Relaxed structures from a DFT study of Nb2P5 (Pnma)

They can include metastable forms and reference structures, such as a clean host or a free molecule. Learned potentials proposed many of the starting structures, and made any amorphous part.

A crystal (Nb2P5), relaxed in rev-vdW-DF2:
{"group": "Pnma", "cell": {"a": 16.808, "b": 3.353, "c": 7.932}, "sites": [["Nb", "4c", 0.0951, 0.25, 0.1639], ["Nb", "4c", 0.2266, 0.75, 0.6722], ["P", "4c", 0.022, 0.25, 0.8793], ["P", "4c", 0.0405, 0.25, 0.4607], ["P", "4c", 0.1163, 0.25, 0.6832], ["P", "4c", 0.184, 0.75, 0.9936], ["P", "4c", 0.1851, 0.75, 0.348]]}
